Relaxed surfaces of SeAl2O6 (P42/mnm)

Miller indices refer to the conventional cell with roughly a = 4.4 Å, c = 8.5 Å. A slab's termination, or an adsorbate's site, needn't be the most stable one. Unless it was free, the lattice is the bulk crystal's, which may come from another functional.

A (100) slab (12 Al, 36 O and 6 Se atoms), relaxed in r2SCAN:
54
Lattice="4.3522 0 0 0 8.4404 0 0 0 26.5781" pbc="T T F"
O 1.699 0 6.857
O 1.441 2.943 6.919
O 1.441 5.497 6.919
Al 2.073 1.386 7.816
Al 2.073 7.055 7.816
Se 2.003 4.22 7.887
O 3.081 2.876 8.566
O 3.081 5.564 8.566
O 3.186 0 8.67
O 0.865 1.388 9.217
O 0.887 4.22 9.201
O 0.865 7.053 9.217
Se 4.343 0 10.004
Al 4.296 2.813 10.034
Al 4.296 5.628 10.034
O 3.485 1.36 10.841
O 3.485 7.08 10.841
O 3.398 4.22 10.88
O 1.249 0 11.316
O 1.296 2.87 11.389
O 1.296 5.571 11.389
Al 2.149 1.395 12.192
Se 2.135 4.22 12.209
Al 2.149 7.045 12.192
O 2.982 2.869 13.023
O 2.982 5.571 13.023
O 3.04 0 13.071
O 0.864 4.22 13.508
O 0.806 1.351 13.555
O 0.806 7.09 13.555
Se 4.311 0 14.369
Al 4.325 2.825 14.386
Al 4.325 5.615 14.386
O 3.472 1.35 15.189
O 3.472 7.09 15.189
O 3.425 4.22 15.262
O 1.222 0 15.698
O 1.309 2.86 15.738
O 1.309 5.581 15.738
Al 2.12 1.408 16.544
Al 2.12 7.033 16.544
Se 2.166 4.22 16.574
O 3.063 0 17.377
O 3.041 2.833 17.361
O 3.041 5.608 17.361
O 1.01 4.22 17.908
O 0.905 1.344 18.012
O 0.905 7.096 18.012
Se 4.179 0 18.691
Al 4.249 2.834 18.762
Al 4.249 5.606 18.762
O 3.617 1.277 19.659
O 3.875 4.22 19.721
O 3.617 7.163 19.659

A (110) slab (16 Al, 48 O and 8 Se atoms), relaxed in r2SCAN:
72
Lattice="6.1549 0 0 0 8.4404 0 0 0 25.6664" pbc="T T F"
O 0 2.907 6.905
O 0 5.534 6.905
O 0 0 6.959
Al 0 1.384 7.972
Se 0 4.22 7.983
O 1.907 4.22 8.044
O 4.248 4.22 8.044
Al 0 7.057 7.972
O 1.94 1.35 8.132
O 4.214 1.35 8.132
O 1.94 7.091 8.132
O 4.214 7.091 8.132
Se 3.077 0 8.4
Al 3.077 2.843 8.356
Al 3.077 5.597 8.356
O 0 2.856 9.281
O 0 5.584 9.281
O 0 0 9.464
O 3.077 0 10.095
O 3.077 2.851 10.167
O 3.077 5.59 10.167
Se 0 0 11.217
Al 0 2.824 11.16
Al 0 5.617 11.16
O 1.186 1.37 11.285
O 4.969 1.37 11.285
O 1.264 4.22 11.252
O 4.891 4.22 11.252
O 1.186 7.07 11.285
O 4.969 7.07 11.285
Al 3.077 1.414 11.408
Se 3.077 4.22 11.356
Al 3.077 7.026 11.408
O 3.077 2.892 12.523
O 3.077 5.549 12.523
O 3.077 0 12.59
O 0 0 13.077
O 0 2.892 13.143
O 0 5.549 13.143
Al 0 1.414 14.258
Se 0 4.22 14.31
Al 0 7.026 14.258
Se 3.077 0 14.45
O 1.892 1.37 14.382
O 4.263 1.37 14.382
O 1.813 4.22 14.414
O 4.342 4.22 14.414
O 1.892 7.07 14.382
O 4.263 7.07 14.382
Al 3.077 2.824 14.506
Al 3.077 5.617 14.506
O 0 2.851 15.5
O 0 5.59 15.5
O 0 0 15.571
O 3.077 0 16.202
O 3.077 2.856 16.385
O 3.077 5.584 16.385
Se 0 0 17.266
Al 0 2.843 17.31
Al 0 5.597 17.31
O 1.137 1.35 17.534
O 5.018 1.35 17.534
O 1.137 7.091 17.534
O 5.018 7.091 17.534
O 1.17 4.22 17.622
O 4.984 4.22 17.622
Al 3.077 1.384 17.694
Se 3.077 4.22 17.683
Al 3.077 7.057 17.694
O 3.077 0 18.708
O 3.077 2.907 18.762
O 3.077 5.534 18.762

A (210) slab (24 Al, 72 O and 12 Se atoms), relaxed in r2SCAN with the first 48 atoms held:
108
Lattice="8.4404 0 0 0 9.7318 0 0 0 26.2149" pbc="T T F"
O 4.22 2.7 10.853
O 1.354 2.78 10.879
O 7.086 2.78 10.879
O 0 7.21 11.031
O 2.866 7.183 11.111
O 5.575 7.183 11.111
Se 0 3.893 11.25
Al 2.828 3.893 11.25
Al 5.613 3.893 11.25
O 2.866 0.602 11.39
O 5.575 0.602 11.39
O 0 0.576 11.47
O 1.354 5.005 11.621
O 7.086 5.005 11.621
O 4.22 5.085 11.648
Al 1.393 6.812 12.223
Se 4.22 6.812 12.223
Al 7.048 6.812 12.223
O 4.22 8.539 12.799
O 1.354 8.619 12.826
O 7.086 8.619 12.826
O 0 3.317 12.977
O 2.866 3.29 13.057
O 5.575 3.29 13.057
Se 0 0 13.197
Al 2.828 0 13.197
Al 5.613 0 13.197
O 2.866 6.441 13.336
O 5.575 6.441 13.336
O 0 6.415 13.416
O 1.354 1.113 13.567
O 7.086 1.113 13.567
O 4.22 1.192 13.594
Al 1.393 2.92 14.17
Se 4.22 2.92 14.17
Al 7.048 2.92 14.17
O 4.22 4.647 14.745
O 1.354 4.726 14.772
O 7.086 4.726 14.772
O 0 9.156 14.924
O 2.866 9.13 15.003
O 5.575 9.13 15.003
Se 0 5.839 15.143
Al 2.828 5.839 15.143
Al 5.613 5.839 15.143
O 2.866 2.549 15.282
O 5.575 2.549 15.282
O 0 2.522 15.362
O 4.22 0.961 6.692
O 1.281 0.789 6.876
O 7.16 0.789 6.876
O 0 5.225 7.192
O 2.895 5.265 7.153
O 5.546 5.265 7.153
Al 2.852 1.803 7.342
Al 5.589 1.803 7.342
Se 0 1.765 7.444
O 1.354 3.003 7.556
O 7.086 3.003 7.556
O 4.22 3.132 7.637
Se 4.22 4.841 8.14
Al 1.404 4.814 8.167
Al 7.037 4.814 8.167
O 4.22 6.824 8.737
O 1.327 6.778 8.8
O 7.113 6.778 8.8
O 0 1.379 9.137
O 2.848 1.35 9.162
O 5.592 1.35 9.162
O 2.848 4.537 9.425
O 5.593 4.537 9.425
Se 0 7.738 9.419
Al 2.846 7.751 9.385
Al 5.594 7.751 9.385
O 0 4.454 9.543
O 1.34 8.933 9.58
O 7.1 8.933 9.58
O 4.22 9.022 9.591
Al 1.402 1.019 10.323
Se 4.22 1.005 10.266
Al 7.038 1.019 10.323
O 1.368 6.943 15.472
O 7.073 6.943 15.472
O 4.22 6.983 15.478
Se 4.22 8.647 16.201
Al 1.406 8.687 16.196
Al 7.034 8.687 16.196
O 1.413 0.795 16.775
O 7.027 0.795 16.775
O 0 5.298 16.847
O 4.22 0.801 16.915
Se 0 1.922 17.035
Al 2.834 1.938 16.993
Al 5.606 1.938 16.993
O 2.885 5.24 16.969
O 5.556 5.24 16.969
O 2.914 8.317 17.243
O 5.526 8.317 17.243
O 0 8.369 17.241
O 1.488 3.034 17.597
O 6.953 3.034 17.597
O 4.22 3.018 17.699
Se 4.22 4.741 18.135
Al 1.397 4.804 18.141
Al 7.044 4.804 18.141
O 2.943 4.785 19.249
O 5.497 4.785 19.249
O 0 4.9 19.164
